Relaxed crystal structures

Zr2Rh5Si3 (Cmc21), relaxed in r2SCAN:
{"group": "Cmc2_1", "cell": {"a": 3.914, "b": 23.568, "c": 6.473}, "sites": [["Zr", "4a", 0, 0.0204, 0], ["Zr", "4a", 0, 0.3247, 0.0278], ["Rh", "4a", 0, 0.0979, 0.3669], ["Rh", "4a", 0, 0.2077, 0.248], ["Rh", "4a", 0, 0.2085, 0.8306], ["Rh", "4a", 0, 0.3728, 0.5329], ["Rh", "4a", 0, 0.4444, 0.1638], ["Si", "4a", 0, 0.1121, 0.7573], ["Si", "4a", 0, 0.2695, 0.5379], ["Si", "4a", 0, 0.4542, 0.7907]]}

Ti2TcRh (Fm-3m), relaxed in r2SCAN:
{"group": "Fm-3m", "cell": {"a": 6.164}, "sites": [["Ti", "8c", 0.25, 0.25, 0.25], ["Tc", "4a", 0, 0, 0], ["Rh", "4b", 0.5, 0.5, 0.5]]}
